Relaxed structures: I-42m Cu2ZnSiTe4(110) on Cmcm TlI(010)

3 cells of Cu2ZnSiTe4(110) on 6 of TlI(010), with [001] along [10-2]; the film is strained by +0.0% and −3.9% in the plane and +2.1% along its normal. The learned potential PET-MAD placed the film on the substrate, for up to three pairs of terminations. DFT then relaxed up to 6 Å on each side of the interface, with the rest of the substrate held and the rest of the film rigid, and the same atoms of each slab alone.

The interface (36 Cu, 36 I, 18 Si, 72 Te, 36 Tl and 18 Zn atoms), relaxed in r2SCAN+rVV10:
216
Lattice="4.5926 10.4305 0 -13.7779 0 0 0 0 60.48" pbc="T T F"
Tl -11.484 3.899 7.808
Tl -6.891 3.899 7.808
Tl -2.299 3.899 7.808
Tl -6.891 9.114 7.808
Tl -2.299 9.114 7.808
Tl 2.294 9.114 7.808
I -9.191 1.3 8.166
I -4.598 1.3 8.166
I -0.006 1.3 8.166
I -9.191 6.515 8.166
I -4.598 6.515 8.166
I -0.006 6.515 8.166
I -11.475 3.916 11.118
I -6.882 3.916 11.118
I -2.289 3.916 11.118
I -6.882 9.131 11.118
I -2.289 9.131 11.118
I 2.303 9.131 11.118
Tl -9.184 1.306 11.48
Tl -4.592 1.306 11.48
Tl 0.001 1.306 11.48
Tl -9.184 6.521 11.48
Tl -4.592 6.521 11.48
Tl 0.001 6.521 11.48
Tl -9.185 3.911 14.219
Tl -4.593 3.911 14.219
Tl 0 3.911 14.219
Tl -9.185 9.127 14.219
Tl -4.593 9.127 14.219
Tl 0 9.127 14.219
I -11.482 1.304 14.618
I -6.889 1.304 14.618
I -2.296 1.304 14.618
I -6.889 6.519 14.618
I -2.296 6.519 14.618
I 2.296 6.519 14.618
I -9.185 3.911 17.54
I -4.593 3.911 17.54
I 0 3.911 17.54
I -9.185 9.127 17.54
I -4.593 9.127 17.54
I 0 9.127 17.54
Tl -11.482 1.304 17.939
Tl -6.889 1.304 17.939
Tl -2.296 1.304 17.939
Tl -6.889 6.519 17.939
Tl -2.296 6.519 17.939
Tl 2.296 6.519 17.939
Tl -6.907 3.977 20.55
Tl -2.292 9.153 20.489
Tl -6.904 9.032 20.593
Tl -2.341 3.83 20.73
Tl -11.464 3.941 20.748
Tl 2.321 9.187 20.703
I 0.006 6.534 20.812
I -9.173 1.257 21.002
I 0.039 1.291 21.064
I -4.669 1.312 21.187
I -4.449 6.513 21.216
I -9.292 6.581 21.184
I -7.155 4.025 23.723
I -6.924 8.951 23.783
I -11.713 4.21 24.053
Tl -0.47 6.556 24.155
I 2.329 9.369 24.206
Tl -9.462 1.55 24.297
I -2.292 3.706 24.347
Tl 0.224 1.231 24.48
Tl -4.818 6.524 24.641
Tl -9.299 6.55 24.701
Tl -4.998 1.42 24.839
I -2.813 9.274 25.561
Cu 2.888 8.352 26.522
Cu -3.107 4.279 26.696
Cu -8.938 0.246 26.965
Te -5.545 3.889 27.035
Te 0.649 7.417 27.044
Te -11.413 0.59 27.113
Te -4.655 0.197 28.62
Te 1.43 3.639 28.591
Te -6.211 7.158 28.589
Te -9.765 8.792 28.732
Te -8.226 1.825 28.826
Te -2.147 5.297 28.781
Si -7.273 9.455 28.946
Si -5.742 2.469 29.041
Si 0.361 5.924 28.976
Zn -3.761 7.261 29.388
Zn -2.227 0.268 29.465
Zn -9.937 3.698 29.478
Cu -12.566 2.537 30.889
Cu -6.486 6.025 30.882
Cu -0.348 9.479 30.898
Cu -8.863 0.698 31.011
Cu -2.718 4.172 30.997
Te 0.898 7.268 31.048
Cu -10.388 7.667 30.969
Te -11.352 0.306 31.061
Te -1.334 2.039 31.131
Te -5.212 3.826 31.089
Te -9.019 5.507 31.107
Te -2.885 8.99 31.116
Te -4.434 0.13 33.175
Si -1.965 0.669 33.176
Te -8.369 1.94 33.176
Zn -5.779 2.406 33.174
Te -12.088 3.607 33.175
Si -9.619 4.146 33.176
Te -2.245 5.417 33.176
Zn 0.344 5.883 33.174
Te -5.964 7.084 33.175
Si -3.496 7.623 33.176
Te 3.878 8.893 33.176
Zn -7.31 9.36 33.174
Cu -8.87 0.688 35.318
Te -1.406 2.025 35.251
Cu -12.696 2.428 35.33
Cu -2.747 4.165 35.318
Te -9.061 5.502 35.251
Cu -6.573 5.905 35.33
Cu -10.401 7.642 35.318
Te -2.937 8.979 35.251
Cu -0.449 9.382 35.33
Te -11.359 0.287 35.397
Te -5.235 3.764 35.397
Te 0.888 7.241 35.397
Te -4.542 0.201 37.472
Zn -1.952 0.668 37.471
Te -8.261 1.869 37.472
Si -5.792 2.408 37.473
Te 1.582 3.678 37.472
Zn -9.607 4.145 37.471
Te -2.137 5.346 37.472
Si 0.332 5.885 37.473
Te -6.073 7.155 37.472
Zn -3.483 7.621 37.471
Te -9.792 8.822 37.472
Si -7.323 9.361 37.473
Te -11.357 0.287 39.548
Te -5.233 3.764 39.548
Te 0.89 7.241 39.548
Cu -8.869 0.69 39.627
Cu -12.697 2.427 39.615
Cu -2.746 4.167 39.627
Cu -6.574 5.903 39.615
Cu -10.4 7.644 39.627
Cu -0.45 9.38 39.615
Te -1.408 2.025 39.694
Te -9.063 5.502 39.694
Te -2.939 8.979 39.694
Te -4.434 0.13 41.768
Si -1.965 0.669 41.77
Te -8.369 1.94 41.769
Zn -5.779 2.406 41.767
Te -12.088 3.607 41.768
Si -9.619 4.146 41.77
Te -2.245 5.417 41.769
Zn 0.344 5.883 41.767
Te -5.964 7.084 41.768
Si -3.496 7.623 41.77
Te 3.878 8.893 41.769
Zn -7.31 9.36 41.767
Te -1.406 2.025 43.845
Te -9.061 5.502 43.845
Te -2.937 8.979 43.845
Cu -8.87 0.688 43.911
Cu -12.696 2.428 43.924
Cu -2.747 4.165 43.911
Cu -6.573 5.905 43.924
Cu -10.401 7.642 43.911
Cu -0.449 9.382 43.924
Te -11.359 0.287 43.991
Te -5.235 3.764 43.991
Te 0.888 7.241 43.991
Te -4.542 0.201 46.066
Zn -1.952 0.668 46.064
Te -8.261 1.869 46.065
Si -5.792 2.408 46.067
Te 1.582 3.678 46.066
Zn -9.607 4.145 46.064
Te -2.137 5.346 46.065
Si 0.332 5.885 46.067
Te -6.073 7.155 46.066
Zn -3.483 7.621 46.064
Te -9.792 8.822 46.065
Si -7.323 9.361 46.067
Te -11.282 0.305 48.089
Cu 1.025 2.355 48.146
Te -5.159 3.781 48.089
Cu -6.629 5.832 48.146
Te 0.965 7.258 48.089
Cu -0.505 9.309 48.146
Te -1.456 1.996 48.308
Te -9.11 5.473 48.308
Te -2.986 8.95 48.308
Cu -8.713 0.818 48.377
Cu -2.59 4.295 48.377
Cu -10.244 7.772 48.377
Zn -6.183 2.061 49.733
Zn -0.059 5.538 49.733
Zn -7.714 9.015 49.733
Te -4.449 0.157 50.239
Te -12.104 3.633 50.239
Te -5.98 7.11 50.239
Si -1.938 0.711 50.491
Si -9.592 4.188 50.491
Si -3.469 7.665 50.491
Te -8.546 1.869 50.698
Te -2.423 5.346 50.698
Te 3.701 8.823 50.698
Cu 0.293 2.537 51.892
Cu -7.361 6.013 51.892
Cu -1.238 9.49 51.892
Te -1.87 1.867 52.661
Te -9.524 5.343 52.661
Te -3.4 8.82 52.661

The strained slab of I-42m Cu2ZnSiTe4(110) alone (36 Cu, 18 Si, 72 Te and 18 Zn atoms), relaxed in r2SCAN+rVV10:
144
Lattice="4.5926 10.4305 0 -13.7779 0 0 0 0 40.32" pbc="T T F"
Te -11.789 0.141 7.116
Te -5.665 3.617 7.116
Te 0.459 7.094 7.116
Cu -9.627 0.829 7.867
Cu -3.504 4.306 7.868
Cu 2.62 7.783 7.867
Te -4.694 0.16 9.113
Te 1.429 3.637 9.113
Te -6.225 7.114 9.113
Si -5.753 2.479 9.294
Si 0.371 5.957 9.294
Si -7.284 9.434 9.294
Te -8.264 1.912 9.526
Te -2.14 5.388 9.526
Te -9.794 8.865 9.526
Zn -2.326 0.343 10.051
Zn -9.981 3.82 10.052
Zn -3.858 7.296 10.052
Cu -12.542 2.547 11.415
Cu -6.418 6.024 11.415
Cu -0.295 9.501 11.415
Te -11.381 0.273 11.474
Te -5.257 3.75 11.474
Te 0.866 7.227 11.474
Cu -8.902 0.651 11.622
Cu -2.779 4.128 11.622
Cu 3.345 7.605 11.622
Te -1.326 2.067 11.693
Te -8.98 5.543 11.693
Te -2.857 9.02 11.693
Te -4.425 0.141 13.715
Si -1.955 0.68 13.717
Te -8.36 1.95 13.716
Zn -5.77 2.417 13.714
Te -12.079 3.618 13.715
Si -9.61 4.157 13.717
Te -2.236 5.427 13.716
Zn 0.353 5.894 13.714
Te -5.955 7.095 13.715
Si -3.486 7.634 13.717
Te 3.887 8.904 13.716
Zn -7.301 9.37 13.714
Te -1.397 2.036 15.792
Te -9.051 5.513 15.792
Te -2.928 8.99 15.792
Te -11.35 0.298 15.938
Cu -8.861 0.699 15.858
Cu -12.687 2.439 15.871
Te -5.226 3.774 15.938
Cu -2.737 4.176 15.858
Cu -6.564 5.916 15.871
Te 0.897 7.251 15.938
Cu -10.392 7.653 15.858
Cu -0.44 9.393 15.871
Te -4.532 0.212 18.013
Zn -1.943 0.678 18.011
Te -8.252 1.879 18.012
Si -5.783 2.418 18.014
Te 1.591 3.689 18.013
Zn -9.597 4.155 18.011
Te -2.128 5.356 18.012
Si 0.341 5.895 18.014
Te -6.063 7.166 18.013
Zn -3.474 7.632 18.011
Te -9.783 8.833 18.012
Si -7.314 9.372 18.014
Te -11.348 0.298 20.088
Te -5.224 3.774 20.088
Te 0.899 7.251 20.088
Cu -8.86 0.701 20.167
Te -1.399 2.036 20.234
Cu -12.688 2.437 20.155
Cu -2.736 4.178 20.167
Te -9.053 5.513 20.234
Cu -6.565 5.914 20.155
Cu -10.391 7.654 20.167
Te -2.93 8.99 20.234
Cu -0.441 9.391 20.155
Te -4.425 0.141 22.309
Si -1.955 0.68 22.31
Te -8.36 1.95 22.31
Zn -5.77 2.417 22.308
Te -12.079 3.618 22.309
Si -9.61 4.157 22.31
Te -2.236 5.427 22.31
Zn 0.353 5.894 22.308
Te -5.955 7.095 22.309
Si -3.486 7.634 22.31
Te 3.887 8.904 22.31
Zn -7.301 9.37 22.308
Te -1.397 2.036 24.385
Te -9.051 5.513 24.385
Te -2.928 8.99 24.385
Te -11.35 0.298 24.531
Cu -8.861 0.699 24.452
Cu -12.687 2.439 24.464
Te -5.226 3.774 24.531
Cu -2.737 4.176 24.452
Cu -6.564 5.916 24.464
Te 0.897 7.251 24.531
Cu -10.392 7.653 24.452
Cu -0.44 9.393 24.464
Te -4.532 0.212 26.606
Zn -1.943 0.678 26.605
Te -8.252 1.879 26.605
Si -5.783 2.418 26.607
Te 1.591 3.689 26.606
Zn -9.597 4.155 26.605
Te -2.128 5.356 26.605
Si 0.341 5.895 26.607
Te -6.063 7.166 26.606
Zn -3.474 7.632 26.605
Te -9.783 8.833 26.605
Si -7.314 9.372 26.607
Te -11.273 0.315 28.629
Te -5.15 3.792 28.629
Te 0.974 7.269 28.629
Cu 1.035 2.366 28.686
Cu -6.62 5.843 28.686
Cu -0.496 9.32 28.686
Te -1.446 2.007 28.848
Te -9.101 5.484 28.848
Te -2.977 8.961 28.848
Cu -8.704 0.829 28.917
Cu -2.581 4.306 28.917
Cu -10.235 7.783 28.917
Zn -6.174 2.072 30.274
Zn -0.05 5.549 30.274
Zn -7.704 9.026 30.274
Te -4.44 0.167 30.78
Te -12.095 3.644 30.78
Te -5.971 7.121 30.78
Si -1.928 0.722 31.031
Si -9.583 4.199 31.031
Si -3.459 7.676 31.031
Te -8.537 1.88 31.239
Te -2.413 5.357 31.239
Te 3.71 8.834 31.239
Cu 0.302 2.547 32.432
Cu -7.352 6.024 32.432
Cu -1.229 9.501 32.432
Te -1.86 1.877 33.202
Te -9.515 5.354 33.202
Te -3.391 8.831 33.202
